Relaxed structures from a DFT study of a Ge dangling bond (backed by three Ge) near the interface of Al2O3 on Ge(001)

They can include metastable forms and reference structures, such as a clean host or a free molecule. Learned potentials proposed many of the starting structures, and made any amorphous part.

A reaction's end (Al52Ge96H4O90), relaxed in HSE06:
242
Lattice="11.3521 0 0 0 11.3521 0 0.9681 0.4424 29.8057" pbc="T T T"
O 8.552 8.731 0.089
Ge 2.086 1.957 0.51
Ge 4.404 4.215 0.483
Ge 5.036 10.548 0.461
Ge 7.497 1.403 0.704
Ge 10.613 4.858 0.74
Ge 1.087 6.53 0.811
Ge 7.483 7.44 0.838
Ge 9.905 9.705 0.865
Ge 3.364 0.303 1.897
Ge 5.989 2.916 1.918
Ge 0.323 3.014 1.918
Ge 3.093 5.725 1.952
Ge 5.857 8.78 2.004
Ge 8.864 5.835 2.101
Ge 0.259 8.46 2.071
Ge 8.797 0.043 2.2
Ge 1.78 10.098 3.221
Ge 4.491 7.225 3.339
Ge 10.318 1.529 3.388
Ge 7.36 4.385 3.37
Ge 4.663 1.566 3.503
Ge 1.783 4.284 3.46
Ge 10.209 7.21 3.619
Ge 7.365 9.976 3.552
Ge 0.39 0.104 4.78
Ge 8.828 2.944 4.775
Ge 5.954 5.822 4.785
Ge 3.106 8.653 4.763
Ge 6.009 0.097 4.917
Ge 3.187 2.916 4.894
Ge 0.336 5.718 4.864
Ge 8.792 8.616 4.977
Ge 1.724 7.206 6.234
Ge 4.546 10.009 6.247
Ge 10.277 10.072 6.247
Ge 1.773 1.485 6.28
Ge 7.455 1.527 6.27
Ge 10.246 4.323 6.252
Ge 4.583 4.383 6.251
Ge 7.365 7.168 6.305
Ge 8.876 0.116 7.697
Ge 0.325 2.914 7.663
Ge 5.999 2.938 7.654
Ge 8.823 5.74 7.663
Ge 3.149 5.782 7.657
Ge 0.29 8.602 7.654
Ge 5.954 8.607 7.695
Ge 3.173 11.414 7.692
Ge 4.604 1.492 9.099
Ge 10.301 1.518 9.117
Ge 1.739 4.347 9.098
Ge 7.421 4.327 9.073
Ge 4.553 7.163 9.098
Ge 10.228 7.168 9.092
Ge 1.718 10.005 9.057
Ge 7.408 10.037 9.089
Ge 3.146 2.881 10.509
Ge 8.844 2.927 10.477
Ge 5.989 5.722 10.471
Ge 11.656 5.758 10.533
Ge 3.094 8.572 10.452
Ge 8.79 8.574 10.503
Ge 0.378 11.441 10.507
Ge 6.045 11.471 10.557
Ge 4.514 9.984 11.81
Ge 10.253 10.034 11.834
Ge 4.627 4.258 11.889
Ge 10.232 4.306 11.938
Ge 7.375 7.107 11.923
Ge 1.791 1.45 12.02
Ge 7.504 1.573 11.986
Ge 1.702 7.218 11.956
Ge 3.189 5.707 13.208
Ge 5.877 8.559 13.212
Ge 11.604 8.712 13.339
Ge 8.941 11.423 13.329
Ge 11.563 2.792 13.374
Ge 6.012 2.907 13.438
Ge 8.787 5.696 13.365
Ge 3.301 11.373 13.418
Ge 7.123 10.242 14.455
Ge 1.662 4.361 14.551
Ge 5.323 0.829 14.687
Ge 4.47 7.131 14.703
Ge 10.064 7.345 14.687
Ge 1.681 10.114 14.839
Ge 10.238 1.43 15.02
Ge 7.499 4.267 14.951
H 3.888 1.862 15.722
Ge 11.635 5.904 15.847
Ge 8.377 8.753 15.963
Ge 2.81 2.875 16.105
Ge 6.253 6.108 16.053
Ge 2.708 8.266 16.053
Ge 8.298 2.288 16.268
Ge 0.615 0.342 16.548
O 7.229 7.513 16.726
Ge 6.577 0.365 16.838
O 1.413 7.037 16.827
H 10.99 5.138 17.016
O 1.603 1.929 17.129
O 8.995 9.622 17.328
O 3.47 9.071 17.361
O 6.097 3.354 17.605
O 3.315 3.696 17.597
O 5.625 6.027 17.744
O 8.767 2.597 17.997
O 11.747 10.889 18.054
Al 4.907 4.411 18.226
O 6.183 9.464 18.399
O 6.196 0.929 18.586
Al 1.746 3.201 18.638
Al 1.002 6.758 18.627
Al 6.512 7.609 18.568
Al 4.458 9.179 18.72
Al 7.06 2.55 18.853
O 1.692 5.133 18.886
Al 8.659 9.402 19.024
O 11.371 3.111 19.07
O 1.419 8.291 19.249
O 8.119 7.705 19.347
O 10.744 6.221 19.361
Al 11.848 9.748 19.403
Al 9.826 2.247 19.596
O 4.951 7.747 19.614
O 4.382 4.741 19.835
O 10.232 9.081 19.806
O 4.286 10.531 19.819
Al 6.13 10.97 19.813
O 7.867 10.56 20.031
O 8.122 1.807 20.146
Al 11.111 4.593 20.124
O 6.789 3.756 20.152
O 2.484 3.024 20.253
Al 2.696 4.915 20.395
Al 9.798 7.405 20.372
O 10.247 0.752 20.599
O 9.648 3.78 20.687
O 1.357 10.717 20.722
Al 3.093 10.554 21.115
Al 5.57 4.44 21.192
O 2.947 6.542 21.162
Al 8.286 0.395 21.344
O 1.021 4.95 21.334
Al 4.495 7.515 21.32
Al 8.091 3.237 21.383
O 6.237 0.347 21.527
Al 11.582 0.461 21.659
O 5.579 6.13 21.7
O 8.754 6.955 21.811
O 11.141 7.356 21.772
Al 2.693 2.404 21.92
O 3.451 0.707 22.013
Al 1.371 6.586 21.981
O 3.535 9.039 21.986
O 4.504 3.336 22.085
O 6.279 8.421 22.151
Al 7.059 6.835 22.316
O 0.956 1.897 22.351
O 8.492 1.804 22.48
O 7.254 4.391 22.463
O 8.388 10.408 22.734
Al 5.056 0.689 22.824
Al 9.983 7.104 23.095
Al 6.808 9.686 23.226
O 11.253 10.897 23.158
O 2.56 3.243 23.551
O 1.704 6.683 23.635
Al 3.915 9.164 23.73
O 5.226 10.457 23.661
Al 4.287 3.462 23.846
O 7.401 6.469 24.021
Al 9.732 10.298 23.966
Al 0.864 2.693 24.067
O 4.911 1.819 24.207
Al 8.798 1.892 24.169
Al 7.101 4.611 24.201
O 9.942 8.492 24.183
O 10.347 5.809 24.276
O 10.256 2.896 24.381
O 4.458 7.691 24.396
O 5.269 4.81 24.553
O 2.631 10.067 24.618
Al 1.053 10.924 24.552
O 7.36 2.797 24.65
Al 12.09 5.929 24.762
O 7.11 9.094 24.932
O 9.033 11.652 24.958
O 1.286 1.239 25.07
O 12.161 4.236 25.196
Al 9.924 4.375 25.403
Al 4.876 6.395 25.44
Al 7.644 7.45 25.453
O 11.234 10.067 25.576
O 8.152 4.729 25.752
Al 5.198 1.465 25.968
Al 10.707 8.281 25.95
O 12.001 7.002 26.161
O 6.594 11.729 26.164
O 3.729 0.604 26.398
Al 7.296 3.244 26.4
Al 6.442 9.992 26.362
Al 3.25 10.165 26.363
O 6.315 6.887 26.508
O 9.052 7.656 26.456
O 2.745 3.118 26.643
O 3.746 5.903 26.712
Al 8.412 11.721 26.708
Al 2.133 1.453 26.753
O 5.622 2.97 26.79
O 8.466 2.154 27.042
Al 0.904 3.832 26.973
O 2.764 8.522 26.962
O 4.876 9.634 26.978
O 10.44 4.021 27.06
O 1.716 10.981 27.223
Al 2.136 6.85 27.271
O 7.947 10.001 27.358
Al 11.284 10.591 27.422
O 10.011 0.41 27.53
O 11.955 2.169 27.523
Al 3.453 4.362 27.598
O 10.719 8.938 27.658
Al 10.147 2.27 27.796
O 1.767 5.098 27.861
Al 8.998 8.693 27.983
Al 6.385 6.829 28.309
Al 3.864 8.622 28.444
O 6.26 5.192 28.9
O 7.989 7.484 28.918
H 5.564 10.486 28.919
O 2.641 1.359 28.98
O 2.527 7.34 28.973
Al 2.141 11.05 28.993
O 5.225 7.789 29.079
H 10.996 5.024 29.174
O 11.777 10.808 29.299
O 3.962 3.776 29.359
O 9.66 2.555 29.482
O 3.289 9.926 29.468
O 7.328 0.722 29.722
